Relaxed structures from a DFT study of the reaction S-H* + HfCl4 → S-HfCl3* + HCl (first ligand exchange) on Ge(100)-(2×1), with one SH and one H on each dimer, and every SH on the same side of the row

They can include metastable forms and reference structures, such as a clean host or a free molecule. Learned potentials proposed many of the starting structures, and made any amorphous part.

A slab (Ge56H24S4), relaxed in r2SCAN+rVV10 with the first 32 atoms held:
84
Lattice="11.3135 0 0 0 11.3135 0 0 0 27.5" pbc="T T F"
H 3.677 0.849 6.008
H 9.332 0.846 6.002
H 4.809 1.98 6.006
H 10.468 1.982 6.001
H 0.847 3.673 6.001
H 6.505 3.678 6.008
H 1.982 4.81 6.002
H 7.637 4.81 6.006
H 3.674 6.501 6
H 9.333 6.506 6.008
H 4.812 7.637 6.001
H 10.465 7.64 6.005
H 0.85 9.334 6.009
H 6.503 9.33 6.001
H 1.98 10.467 6.006
H 7.641 10.466 6
Ge 2.828 0 6.938
Ge 8.485 0 6.938
Ge 0 2.828 6.938
Ge 5.657 2.828 6.938
Ge 2.828 5.657 6.938
Ge 8.485 5.657 6.938
Ge 0 8.485 6.938
Ge 5.657 8.485 6.938
Ge 1.414 1.414 8.353
Ge 7.071 1.414 8.353
Ge 4.243 4.243 8.353
Ge 9.899 4.243 8.353
Ge 1.414 7.071 8.353
Ge 7.071 7.071 8.353
Ge 4.243 9.899 8.353
Ge 9.899 9.899 8.353
Ge 11.292 0.022 9.762
Ge 2.806 2.85 9.761
Ge 8.508 2.806 9.756
Ge 0.022 5.634 9.756
Ge 5.634 5.679 9.761
Ge 2.848 8.466 9.757
Ge 8.463 8.507 9.76
Ge 5.677 11.293 9.757
Ge 4.243 1.413 11.088
Ge 7.073 4.24 11.084
Ge 9.903 7.071 11.084
Ge 1.417 9.901 11.09
Ge 9.897 1.417 11.254
Ge 1.412 4.243 11.253
Ge 4.237 7.074 11.251
Ge 7.068 9.902 11.251
Ge 8.496 5.648 12.446
Ge 5.667 2.819 12.45
Ge 0.01 8.476 12.451
Ge 2.837 11.308 12.458
Ge 8.476 0.007 12.709
Ge 11.31 2.833 12.715
Ge 2.82 5.665 12.71
Ge 5.645 8.495 12.708
Ge 1.494 1.339 13.998
Ge 6.985 1.485 14.022
Ge 4.315 4.164 13.982
Ge 9.827 4.327 14.02
Ge 7.148 6.998 13.975
Ge 1.333 7.149 14.025
Ge 9.976 9.825 13.98
Ge 4.166 9.983 14.028
Ge 6.21 5.109 15.227
Ge 9.008 7.965 15.239
Ge 5.126 0.531 15.295
Ge 3.351 2.314 15.263
Ge 7.974 3.338 15.271
Ge 10.785 6.187 15.291
Ge 2.299 9.014 15.279
Ge 0.52 10.791 15.256
H 5.495 0.169 16.74
H 8.313 3.003 16.731
H 11.139 5.829 16.741
H 2.659 8.649 16.73
H 4.929 6.574 17.151
S 11.264 0.21 17.292
S 2.653 2.959 17.288
S 8.39 8.733 17.256
S 5.789 5.569 17.404
H 3.707 3.78 17.486
H 7.791 7.584 17.631
H 10.627 10.388 17.643

A slab (Cl4Ge56H24HfS4), relaxed in r2SCAN+rVV10 with the first 32 atoms held:
89
Lattice="11.3135 0 0 0 11.3135 0 0 0 27.5" pbc="T T F"
H 3.677 0.849 6.008
H 9.332 0.846 6.002
H 4.809 1.98 6.006
H 10.468 1.982 6.001
H 0.847 3.673 6.001
H 6.505 3.678 6.008
H 1.982 4.81 6.002
H 7.637 4.81 6.006
H 3.674 6.501 6
H 9.333 6.506 6.008
H 4.812 7.637 6.001
H 10.465 7.64 6.005
H 0.85 9.334 6.009
H 6.503 9.33 6.001
H 1.98 10.467 6.006
H 7.641 10.466 6
Ge 2.828 0 6.938
Ge 8.485 0 6.938
Ge 0 2.828 6.938
Ge 5.657 2.828 6.938
Ge 2.828 5.657 6.938
Ge 8.485 5.657 6.938
Ge 0 8.485 6.938
Ge 5.657 8.485 6.938
Ge 1.414 1.414 8.353
Ge 7.071 1.414 8.353
Ge 4.243 4.243 8.353
Ge 9.899 4.243 8.353
Ge 1.414 7.071 8.353
Ge 7.071 7.071 8.353
Ge 4.243 9.899 8.353
Ge 9.899 9.899 8.353
Ge 11.29 0.021 9.761
Ge 8.501 2.809 9.759
Ge 2.808 2.853 9.761
Ge 0.026 5.635 9.755
Ge 5.633 5.677 9.764
Ge 2.851 8.458 9.754
Ge 8.465 8.507 9.76
Ge 5.677 11.297 9.758
Ge 4.247 1.423 11.092
Ge 7.065 4.24 11.097
Ge 9.912 7.074 11.08
Ge 1.415 9.888 11.078
Ge 7.065 9.9 11.248
Ge 9.893 1.418 11.25
Ge 1.419 4.25 11.255
Ge 4.235 7.067 11.258
Ge 8.506 5.651 12.437
Ge 2.838 11.296 12.429
Ge 5.653 2.832 12.485
Ge 0.019 8.47 12.457
Ge 8.473 0.005 12.705
Ge 11.309 2.841 12.698
Ge 2.813 5.673 12.737
Ge 5.643 8.492 12.706
Ge 1.487 1.326 13.948
Ge 6.995 1.485 14.032
Ge 4.301 4.18 14.045
Ge 9.834 4.331 14.011
Ge 7.162 7.003 13.964
Ge 9.976 9.825 13.969
Ge 4.153 9.979 14.012
Ge 1.334 7.16 14.06
Ge 3.36 2.251 15.221
Ge 6.255 5.103 15.216
Ge 9.02 7.967 15.244
Ge 0.511 10.808 15.244
Ge 5.148 0.495 15.297
Ge 8.007 3.323 15.279
Ge 10.781 6.181 15.304
Ge 2.292 9.042 15.294
H 5.466 0.127 16.749
H 8.373 3 16.729
H 2.669 8.738 16.747
H 11.096 5.813 16.757
H 5.467 6.95 17.123
S 11.24 0.234 17.27
S 2.491 2.778 17.263
S 8.477 8.8 17.256
S 6.07 5.775 17.388
Cl 2.696 5.96 17.616
H 10.602 10.406 17.606
H 2.749 1.576 17.812
H 8.184 7.611 17.817
Cl 5.698 2.773 18.547
Hf 4.057 4.464 18.905
Cl 2.596 3.466 20.43
Cl 4.982 5.933 20.47

A slab (Cl4Ge56H24HfS4), relaxed in r2SCAN+rVV10 with the first 32 atoms held:
89
Lattice="11.3135 0 0 0 11.3135 0 0 0 27.5" pbc="T T F"
H 3.677 0.849 6.008
H 9.332 0.846 6.002
H 4.809 1.98 6.006
H 10.468 1.982 6.001
H 0.847 3.673 6.001
H 6.505 3.678 6.008
H 1.982 4.81 6.002
H 7.637 4.81 6.006
H 3.674 6.501 6
H 9.333 6.506 6.008
H 4.812 7.637 6.001
H 10.465 7.64 6.005
H 0.85 9.334 6.009
H 6.503 9.33 6.001
H 1.98 10.467 6.006
H 7.641 10.466 6
Ge 2.828 0 6.938
Ge 8.485 0 6.938
Ge 0 2.828 6.938
Ge 5.657 2.828 6.938
Ge 2.828 5.657 6.938
Ge 8.485 5.657 6.938
Ge 0 8.485 6.938
Ge 5.657 8.485 6.938
Ge 1.414 1.414 8.353
Ge 7.071 1.414 8.353
Ge 4.243 4.243 8.353
Ge 9.899 4.243 8.353
Ge 1.414 7.071 8.353
Ge 7.071 7.071 8.353
Ge 4.243 9.899 8.353
Ge 9.899 9.899 8.353
Ge 11.292 0.026 9.764
Ge 2.804 2.85 9.762
Ge 8.507 2.809 9.757
Ge 0.022 5.631 9.755
Ge 5.637 5.679 9.764
Ge 2.852 8.465 9.753
Ge 8.461 8.506 9.76
Ge 5.675 11.293 9.756
Ge 4.236 1.408 11.088
Ge 7.072 4.237 11.092
Ge 9.9 7.064 11.08
Ge 1.426 9.904 11.08
Ge 7.067 9.904 11.249
Ge 9.897 1.426 11.258
Ge 1.407 4.241 11.258
Ge 4.237 7.074 11.253
Ge 5.66 2.811 12.449
Ge 0.017 8.476 12.425
Ge 8.501 5.64 12.457
Ge 2.833 11.306 12.466
Ge 8.473 0.016 12.704
Ge 11.306 2.837 12.734
Ge 2.815 5.665 12.709
Ge 5.641 8.503 12.708
Ge 9.988 9.828 13.943
Ge 1.492 1.337 14.012
Ge 6.977 1.486 14.026
Ge 4.304 4.154 13.978
Ge 7.15 7.006 13.968
Ge 1.321 7.151 14.01
Ge 4.169 9.987 14.04
Ge 9.821 4.333 14.059
Ge 6.2 5.114 15.202
Ge 9.023 7.972 15.201
Ge 5.129 0.53 15.317
Ge 3.347 2.307 15.283
Ge 7.96 3.333 15.3
Ge 10.803 6.192 15.329
Ge 2.309 8.993 15.276
Ge 0.535 10.752 15.253
H 8.276 2.951 16.749
H 2.646 8.626 16.728
H 5.501 0.163 16.757
H 11.229 5.861 16.758
H 4.434 6.392 16.908
S 8.121 8.94 17.05
H 10.348 0.639 17.18
S 2.565 2.884 17.291
S 5.456 5.61 17.306
S 0.048 11.099 17.418
H 3.639 3.637 17.609
H 9.304 9.274 17.612
Cl 8.603 5.659 18.164
Cl 5.184 8.688 18.602
Hf 7.015 7.228 19.063
Cl 8.37 8.564 20.405
Cl 6.062 5.898 20.71

A slab (Cl4Ge56H24HfS4), relaxed in r2SCAN+rVV10 with the first 32 atoms held:
89
Lattice="11.3135 0 0 0 11.3135 0 0 0 27.5" pbc="T T F"
H 3.677 0.849 6.008
H 9.332 0.846 6.002
H 4.809 1.98 6.006
H 10.468 1.982 6.001
H 0.847 3.673 6.001
H 6.505 3.678 6.008
H 1.982 4.81 6.002
H 7.637 4.81 6.006
H 3.674 6.501 6
H 9.333 6.506 6.008
H 4.812 7.637 6.001
H 10.465 7.64 6.005
H 0.85 9.334 6.009
H 6.503 9.33 6.001
H 1.98 10.467 6.006
H 7.641 10.466 6
Ge 2.828 0 6.938
Ge 8.485 0 6.938
Ge 0 2.828 6.938
Ge 5.657 2.828 6.938
Ge 2.828 5.657 6.938
Ge 8.485 5.657 6.938
Ge 0 8.485 6.938
Ge 5.657 8.485 6.938
Ge 1.414 1.414 8.353
Ge 7.071 1.414 8.353
Ge 4.243 4.243 8.353
Ge 9.899 4.243 8.353
Ge 1.414 7.071 8.353
Ge 7.071 7.071 8.353
Ge 4.243 9.899 8.353
Ge 9.899 9.899 8.353
Ge 11.288 0.025 9.762
Ge 8.507 2.809 9.756
Ge 2.807 2.851 9.76
Ge 0.019 5.637 9.76
Ge 5.635 5.678 9.765
Ge 2.852 8.464 9.755
Ge 8.463 8.505 9.761
Ge 5.68 11.287 9.756
Ge 4.244 1.409 11.079
Ge 7.079 4.244 11.091
Ge 9.897 7.072 11.094
Ge 1.417 9.899 11.078
Ge 9.893 1.423 11.257
Ge 1.414 4.246 11.253
Ge 4.24 7.075 11.257
Ge 7.065 9.892 11.256
Ge 5.673 2.808 12.443
Ge 0.016 8.48 12.446
Ge 2.833 11.307 12.441
Ge 8.488 5.656 12.469
Ge 8.473 0.002 12.705
Ge 11.31 2.842 12.714
Ge 2.819 5.671 12.715
Ge 5.646 8.487 12.728
Ge 1.492 1.336 13.977
Ge 6.986 1.48 14.025
Ge 4.317 4.148 13.965
Ge 9.831 4.337 14.03
Ge 7.143 6.991 14.025
Ge 1.332 7.161 14.031
Ge 9.983 9.83 13.968
Ge 4.146 9.982 14.018
Ge 3.356 2.295 15.247
Ge 6.206 5.063 15.239
Ge 5.128 0.507 15.298
Ge 8.005 3.308 15.284
Ge 10.792 6.198 15.312
Ge 9.016 7.991 15.26
Ge 2.289 9.026 15.292
Ge 0.515 10.809 15.262
H 5.468 0.104 16.735
H 8.406 2.914 16.704
H 11.191 5.835 16.746
H 2.663 8.659 16.735
S 2.61 3.085 17.231
S 8.41 8.968 17.185
S 11.274 0.268 17.281
H 4.346 4.881 17.307
S 5.439 5.697 17.315
H 10.507 10.511 17.582
H 8.171 7.827 17.86
H 3.391 2.3 17.994
Cl 8.614 5.476 18.427
Cl 6.063 2.384 18.494
Hf 6.766 4.406 19.434
Cl 5.129 5.571 20.601
Cl 7.931 3.542 21.241

A slab (Cl4Ge56H24HfS4), relaxed in r2SCAN+rVV10 with the first 32 atoms held:
89
Lattice="11.3135 0 0 0 11.3135 0 0 0 27.5" pbc="T T F"
H 3.677 0.849 6.008
H 9.332 0.846 6.002
H 4.809 1.98 6.006
H 10.468 1.982 6.001
H 0.847 3.673 6.001
H 6.505 3.678 6.008
H 1.982 4.81 6.002
H 7.637 4.81 6.006
H 3.674 6.502 6
H 9.333 6.506 6.008
H 4.812 7.638 6.001
H 10.465 7.64 6.005
H 0.85 9.334 6.009
H 6.503 9.33 6.001
H 1.98 10.467 6.006
H 7.641 10.466 6
Ge 2.828 0 6.938
Ge 8.485 0 6.938
Ge 0 2.828 6.938
Ge 5.657 2.828 6.938
Ge 2.828 5.657 6.938
Ge 8.485 5.657 6.938
Ge 0 8.485 6.938
Ge 5.657 8.485 6.938
Ge 1.414 1.414 8.353
Ge 7.071 1.414 8.353
Ge 4.243 4.243 8.353
Ge 9.899 4.243 8.353
Ge 1.414 7.071 8.353
Ge 7.071 7.071 8.353
Ge 4.243 9.899 8.353
Ge 9.899 9.899 8.353
Ge 11.29 0.021 9.761
Ge 8.5 2.809 9.759
Ge 2.808 2.854 9.761
Ge 0.026 5.635 9.754
Ge 5.633 5.677 9.764
Ge 2.851 8.458 9.754
Ge 8.465 8.507 9.76
Ge 5.677 11.298 9.758
Ge 4.247 1.423 11.092
Ge 7.065 4.239 11.098
Ge 9.912 7.074 11.08
Ge 1.415 9.887 11.078
Ge 9.894 1.419 11.25
Ge 7.065 9.9 11.247
Ge 1.42 4.251 11.255
Ge 4.234 7.066 11.258
Ge 8.507 5.65 12.436
Ge 2.838 11.296 12.429
Ge 5.651 2.833 12.487
Ge 0.018 8.471 12.458
Ge 8.473 0.004 12.702
Ge 11.31 2.842 12.698
Ge 2.812 5.672 12.739
Ge 5.642 8.491 12.703
Ge 1.487 1.326 13.949
Ge 6.996 1.484 14.028
Ge 9.835 4.331 14.012
Ge 7.162 7.003 13.961
Ge 9.975 9.827 13.968
Ge 4.154 9.976 14.011
Ge 4.299 4.181 14.052
Ge 1.333 7.16 14.061
Ge 3.363 2.245 15.223
Ge 6.258 5.103 15.213
Ge 9.018 7.969 15.241
Ge 0.511 10.808 15.243
Ge 5.152 0.492 15.293
Ge 8.005 3.322 15.277
Ge 10.778 6.183 15.305
Ge 2.291 9.044 15.295
H 5.47 0.13 16.748
H 8.357 3.007 16.734
H 2.666 8.743 16.749
H 11.089 5.816 16.759
H 5.502 6.945 17.136
S 11.238 0.228 17.272
S 2.505 2.742 17.277
S 8.475 8.8 17.254
S 6.097 5.763 17.389
Cl 2.721 5.915 17.465
H 10.591 10.402 17.597
H 2.802 1.545 17.82
H 8.199 7.609 17.82
Cl 5.682 2.786 18.621
Hf 4.039 4.487 18.875
Cl 2.544 3.557 20.41
Cl 4.911 6.028 20.405

A slab (Ge56H24S4), relaxed in r2SCAN+rVV10 with the first 32 atoms held:
84
Lattice="11.3135 0 0 0 11.3135 0 0 0 27.5" pbc="T T F"
H 3.677 0.849 6.008
H 9.332 0.846 6.002
H 4.809 1.98 6.006
H 10.468 1.982 6.001
H 0.847 3.673 6.001
H 6.505 3.678 6.008
H 1.982 4.81 6.002
H 7.637 4.81 6.006
H 3.674 6.502 6
H 9.333 6.506 6.008
H 4.812 7.638 6.001
H 10.465 7.64 6.005
H 0.85 9.334 6.009
H 6.503 9.33 6.001
H 1.98 10.467 6.006
H 7.641 10.466 6
Ge 2.828 0 6.938
Ge 8.485 0 6.938
Ge 0 2.828 6.938
Ge 5.657 2.828 6.938
Ge 2.828 5.657 6.938
Ge 8.485 5.657 6.938
Ge 0 8.485 6.938
Ge 5.657 8.485 6.938
Ge 1.414 1.414 8.353
Ge 7.071 1.414 8.353
Ge 4.243 4.243 8.353
Ge 9.899 4.243 8.353
Ge 1.414 7.071 8.353
Ge 7.071 7.071 8.353
Ge 4.243 9.899 8.353
Ge 9.899 9.899 8.353
Ge 11.292 0.022 9.761
Ge 8.505 2.808 9.757
Ge 2.807 2.851 9.761
Ge 0.024 5.634 9.755
Ge 5.635 5.679 9.762
Ge 2.849 8.464 9.757
Ge 8.463 8.507 9.76
Ge 5.676 11.294 9.757
Ge 4.245 1.417 11.09
Ge 7.071 4.241 11.089
Ge 9.904 7.07 11.08
Ge 1.418 9.9 11.087
Ge 7.066 9.902 11.25
Ge 9.896 1.417 11.251
Ge 1.414 4.245 11.254
Ge 4.236 7.069 11.254
Ge 8.499 5.65 12.445
Ge 0.011 8.475 12.447
Ge 5.663 2.825 12.46
Ge 2.838 11.309 12.454
Ge 8.475 0.008 12.706
Ge 11.307 2.835 12.709
Ge 2.824 5.658 12.721
Ge 5.645 8.492 12.706
Ge 1.495 1.346 13.987
Ge 6.99 1.489 14.022
Ge 4.319 4.163 14.011
Ge 9.826 4.328 14.019
Ge 7.149 6.997 13.974
Ge 1.331 7.147 14.024
Ge 9.971 9.82 13.972
Ge 4.167 9.982 14.024
Ge 6.218 5.121 15.246
Ge 9.008 7.965 15.242
Ge 0.519 10.792 15.233
Ge 5.135 0.522 15.292
Ge 3.358 2.298 15.273
Ge 7.976 3.341 15.276
Ge 10.783 6.187 15.289
Ge 2.298 9.015 15.277
H 5.504 0.153 16.735
H 8.332 2.994 16.728
H 11.139 5.829 16.739
H 2.654 8.659 16.731
H 5.068 6.726 17.11
S 11.24 0.24 17.26
S 2.788 3.022 17.312
S 8.421 8.733 17.267
S 5.824 5.651 17.4
H 2.063 1.925 17.611
H 7.795 7.592 17.63
H 10.784 10.369 17.713

A slab (Cl3Ge56H23HfS4), relaxed in r2SCAN+rVV10 with the first 32 atoms held:
87
Lattice="11.3135 0 0 0 11.3135 0 0 0 27.5" pbc="T T F"
H 3.677 0.849 6.008
H 9.332 0.846 6.002
H 4.809 1.98 6.006
H 10.468 1.982 6.001
H 0.847 3.673 6.001
H 6.505 3.678 6.008
H 1.982 4.81 6.002
H 7.637 4.81 6.006
H 3.674 6.501 6
H 9.333 6.506 6.008
H 4.812 7.637 6.001
H 10.465 7.64 6.005
H 0.85 9.334 6.009
H 6.503 9.33 6.001
H 1.98 10.467 6.006
H 7.641 10.466 6
Ge 2.828 0 6.938
Ge 8.485 0 6.938
Ge 0 2.828 6.938
Ge 5.657 2.828 6.938
Ge 2.828 5.657 6.938
Ge 8.485 5.657 6.938
Ge 0 8.485 6.938
Ge 5.657 8.485 6.938
Ge 1.414 1.414 8.353
Ge 7.071 1.414 8.353
Ge 4.243 4.243 8.353
Ge 9.899 4.243 8.353
Ge 1.414 7.071 8.353
Ge 7.071 7.071 8.353
Ge 4.243 9.899 8.353
Ge 9.899 9.899 8.353
Ge 11.289 0.022 9.764
Ge 8.51 2.805 9.755
Ge 2.808 2.851 9.76
Ge 0.018 5.639 9.758
Ge 5.634 5.679 9.764
Ge 2.847 8.466 9.755
Ge 8.462 8.509 9.763
Ge 5.682 11.287 9.755
Ge 4.246 1.405 11.079
Ge 7.079 4.24 11.082
Ge 9.9 7.076 11.092
Ge 1.411 9.894 11.088
Ge 1.41 4.248 11.248
Ge 9.891 1.415 11.26
Ge 4.238 7.08 11.253
Ge 7.07 9.902 11.261
Ge 5.684 2.799 12.438
Ge 2.836 11.302 12.444
Ge 8.489 5.654 12.452
Ge 0.01 8.476 12.464
Ge 8.477 0.002 12.731
Ge 11.305 2.841 12.706
Ge 2.813 5.675 12.705
Ge 5.641 8.5 12.721
Ge 4.319 4.154 13.931
Ge 1.491 1.339 13.965
Ge 9.827 4.335 14.014
Ge 7.148 7.007 13.996
Ge 1.334 7.152 14.042
Ge 9.982 9.822 14.002
Ge 4.152 9.992 14.033
Ge 6.983 1.485 14.051
Ge 3.348 2.327 15.225
Ge 6.198 5.081 15.193
Ge 5.117 0.526 15.326
Ge 7.997 3.337 15.288
Ge 10.786 6.181 15.303
Ge 9.011 7.964 15.271
Ge 2.291 9.027 15.296
Ge 0.519 10.816 15.27
H 8.393 3.024 16.731
H 11.143 5.806 16.747
H 2.669 8.657 16.74
H 5.463 0.127 16.762
H 4.671 6.577 17.009
S 2.382 3.187 17.07
S 11.117 0.123 17.29
S 5.562 5.623 17.342
S 8.401 8.726 17.283
H 0.782 1.038 17.468
H 7.732 7.609 17.627
Cl 6.064 2.618 18.427
Hf 4.005 3.723 18.757
Cl 3.393 5.773 19.726
Cl 3.253 2.369 20.483

A slab (Cl3Ge56H23HfS4), relaxed in r2SCAN+rVV10 with the first 32 atoms held:
87
Lattice="11.3135 0 0 0 11.3135 0 0 0 27.5" pbc="T T F"
H 3.677 0.849 6.008
H 9.332 0.846 6.002
H 4.809 1.98 6.006
H 10.468 1.982 6.001
H 0.847 3.673 6.001
H 6.505 3.678 6.008
H 1.982 4.81 6.002
H 7.637 4.81 6.006
H 3.674 6.501 6
H 9.333 6.506 6.008
H 4.812 7.637 6.001
H 10.465 7.64 6.005
H 0.85 9.334 6.009
H 6.503 9.33 6.001
H 1.98 10.467 6.006
H 7.641 10.466 6
Ge 2.828 0 6.938
Ge 8.485 0 6.938
Ge 0 2.828 6.938
Ge 5.657 2.828 6.938
Ge 2.828 5.657 6.938
Ge 8.485 5.657 6.938
Ge 0 8.485 6.938
Ge 5.657 8.485 6.938
Ge 1.414 1.414 8.353
Ge 7.071 1.414 8.353
Ge 4.243 4.243 8.353
Ge 9.899 4.243 8.353
Ge 1.414 7.071 8.353
Ge 7.071 7.071 8.353
Ge 4.243 9.899 8.353
Ge 9.899 9.899 8.353
Ge 11.29 0.021 9.757
Ge 8.498 2.809 9.76
Ge 2.813 2.854 9.762
Ge 0.03 5.634 9.755
Ge 5.632 5.673 9.764
Ge 2.851 8.455 9.755
Ge 8.462 8.51 9.756
Ge 5.675 11.3 9.76
Ge 4.248 1.426 11.1
Ge 7.055 4.231 11.102
Ge 9.909 7.075 11.071
Ge 1.412 9.889 11.071
Ge 9.897 1.42 11.247
Ge 7.062 9.9 11.245
Ge 1.434 4.257 11.257
Ge 4.232 7.055 11.259
Ge 8.502 5.65 12.423
Ge 0.016 8.47 12.447
Ge 2.831 11.297 12.425
Ge 5.651 2.827 12.512
Ge 8.472 0.007 12.695
Ge 0.01 2.844 12.685
Ge 5.633 8.488 12.696
Ge 2.823 5.668 12.765
Ge 1.486 1.33 13.948
Ge 7.001 1.469 14.043
Ge 9.848 4.336 13.98
Ge 7.166 7.011 13.953
Ge 9.975 9.832 13.952
Ge 4.149 9.976 13.997
Ge 4.295 4.156 14.101
Ge 1.336 7.179 14.059
Ge 6.302 5.086 15.202
Ge 9.027 7.967 15.221
Ge 0.486 10.828 15.24
Ge 5.15 0.469 15.294
Ge 3.338 2.204 15.295
Ge 8.057 3.305 15.265
Ge 10.783 6.185 15.285
Ge 2.275 9.076 15.29
H 5.483 0.029 16.72
H 8.47 3.018 16.708
H 11.066 5.818 16.745
H 2.65 8.793 16.747
Cl 2.82 5.909 16.963
H 5.46 6.927 17.122
S 11.117 0.205 17.251
S 2.465 2.45 17.335
S 8.431 8.729 17.258
S 6.069 5.762 17.421
H 10.308 10.449 17.426
H 8.455 7.525 17.857
Cl 5.892 2.711 18.092
Hf 3.991 4.151 18.089
Cl 3.495 4.478 20.308

A slab (Cl3Ge56H23HfS4), relaxed in r2SCAN+rVV10 with the first 32 atoms held:
87
Lattice="11.3135 0 0 0 11.3135 0 0 0 27.5" pbc="T T F"
H 3.677 0.849 6.008
H 9.332 0.846 6.002
H 4.809 1.98 6.006
H 10.468 1.982 6.001
H 0.847 3.673 6.001
H 6.505 3.678 6.008
H 1.982 4.81 6.002
H 7.637 4.81 6.006
H 3.674 6.501 6
H 9.333 6.506 6.008
H 4.812 7.637 6.001
H 10.465 7.64 6.005
H 0.85 9.334 6.009
H 6.503 9.33 6.001
H 1.98 10.467 6.006
H 7.641 10.466 6
Ge 2.828 0 6.938
Ge 8.485 0 6.938
Ge 0 2.828 6.938
Ge 5.657 2.828 6.938
Ge 2.828 5.657 6.938
Ge 8.485 5.657 6.938
Ge 0 8.485 6.938
Ge 5.657 8.485 6.938
Ge 1.414 1.414 8.353
Ge 7.071 1.414 8.353
Ge 4.243 4.243 8.353
Ge 9.899 4.243 8.353
Ge 1.414 7.071 8.353
Ge 7.071 7.071 8.353
Ge 4.243 9.899 8.353
Ge 9.899 9.899 8.353
Ge 11.291 0.023 9.763
Ge 2.807 2.848 9.76
Ge 8.502 2.809 9.757
Ge 0.021 5.638 9.759
Ge 5.636 5.681 9.764
Ge 2.852 8.458 9.753
Ge 8.46 8.508 9.761
Ge 5.683 11.291 9.756
Ge 4.253 1.414 11.082
Ge 7.073 4.245 11.093
Ge 9.895 7.072 11.088
Ge 1.418 9.89 11.077
Ge 1.413 4.243 11.25
Ge 9.888 1.417 11.253
Ge 4.24 7.076 11.258
Ge 7.069 9.901 11.258
Ge 11.311 8.489 12.447
Ge 2.86 11.282 12.431
Ge 5.656 2.831 12.458
Ge 8.498 5.647 12.461
Ge 8.47 0.013 12.722
Ge 11.3 2.836 12.703
Ge 2.821 5.66 12.71
Ge 5.651 8.495 12.723
Ge 1.508 1.324 13.923
Ge 6.971 1.499 14.027
Ge 4.314 4.171 14.008
Ge 9.829 4.321 14.035
Ge 7.146 6.993 13.994
Ge 1.317 7.145 13.997
Ge 9.97 9.827 14.001
Ge 4.172 9.988 14.048
Ge 3.308 2.308 15.248
Ge 0.57 10.785 15.218
Ge 5.126 0.542 15.33
Ge 7.97 3.341 15.285
Ge 6.208 5.115 15.269
Ge 10.791 6.186 15.295
Ge 9.009 7.961 15.261
Ge 2.314 8.968 15.276
H 8.314 2.989 16.739
H 11.168 5.839 16.741
H 2.643 8.516 16.7
H 5.538 0.185 16.76
S 2.343 3.19 17.073
S 11.311 0.443 17.212
H 4.921 6.517 17.216
S 8.444 8.762 17.272
S 5.848 5.566 17.438
H 7.789 7.645 17.657
H 11.006 10.627 17.882
Cl 3.135 10.694 18.384
Hf 2.206 1.495 18.783
Cl 0.39 1.751 20.221
Cl 3.877 2.277 20.19

A slab (Cl3Ge56H23HfS4), relaxed in r2SCAN+rVV10 with the first 32 atoms held:
87
Lattice="11.3135 0 0 0 11.3135 0 0 0 27.5" pbc="T T F"
H 3.677 0.849 6.008
H 9.332 0.846 6.002
H 4.809 1.98 6.006
H 10.468 1.982 6.001
H 0.847 3.673 6.001
H 6.505 3.678 6.008
H 1.982 4.81 6.002
H 7.637 4.81 6.006
H 3.674 6.502 6
H 9.333 6.506 6.008
H 4.812 7.638 6.001
H 10.465 7.64 6.005
H 0.85 9.334 6.009
H 6.503 9.33 6.001
H 1.98 10.467 6.006
H 7.641 10.466 6
Ge 2.828 0 6.938
Ge 8.485 0 6.938
Ge 0 2.828 6.938
Ge 5.657 2.828 6.938
Ge 2.828 5.657 6.938
Ge 8.485 5.657 6.938
Ge 0 8.485 6.938
Ge 5.657 8.485 6.938
Ge 1.414 1.414 8.353
Ge 7.071 1.414 8.353
Ge 4.243 4.243 8.353
Ge 9.899 4.243 8.353
Ge 1.414 7.071 8.353
Ge 7.071 7.071 8.353
Ge 4.243 9.899 8.353
Ge 9.899 9.899 8.353
Ge 11.289 0.023 9.757
Ge 8.499 2.81 9.759
Ge 2.812 2.852 9.764
Ge 0.031 5.633 9.757
Ge 5.631 5.673 9.763
Ge 2.851 8.456 9.753
Ge 8.464 8.509 9.758
Ge 5.675 11.301 9.761
Ge 4.252 1.43 11.106
Ge 7.06 4.237 11.099
Ge 9.911 7.073 11.072
Ge 1.414 9.892 11.069
Ge 9.899 1.424 11.247
Ge 7.064 9.903 11.245
Ge 1.429 4.25 11.262
Ge 4.225 7.051 11.256
Ge 8.502 5.653 12.425
Ge 0.024 8.468 12.442
Ge 2.835 11.295 12.429
Ge 5.66 2.833 12.512
Ge 8.478 0.014 12.694
Ge -0.001 2.849 12.703
Ge 5.635 8.479 12.68
Ge 2.815 5.661 12.766
Ge 7.144 6.998 13.938
Ge 9.979 9.83 13.939
Ge 1.474 1.313 13.964
Ge 7.018 1.483 14.045
Ge 9.823 4.337 14.002
Ge 4.146 9.948 13.986
Ge 4.327 4.187 14.098
Ge 1.317 7.158 14.061
Ge 3.401 2.183 15.209
Ge 8.981 7.998 15.201
Ge 0.508 10.781 15.244
Ge 5.181 0.427 15.266
Ge 8.015 3.335 15.297
Ge 6.278 5.147 15.289
Ge 10.732 6.211 15.287
Ge 2.297 9.025 15.296
H 5.475 0.016 16.708
H 8.453 3.003 16.725
H 2.681 8.716 16.745
H 11.002 5.855 16.751
Cl 2.55 5.661 17.007
H 1.573 3.026 17.141
S 8.421 8.9 17.174
S 11.201 0.231 17.254
S 6.002 6.017 17.334
S 2.732 2.401 17.43
H 10.428 10.477 17.544
H 7.879 7.78 17.691
Cl 5.779 2.597 18.1
Hf 4.312 4.475 18.109
Cl 3.997 4.964 20.329
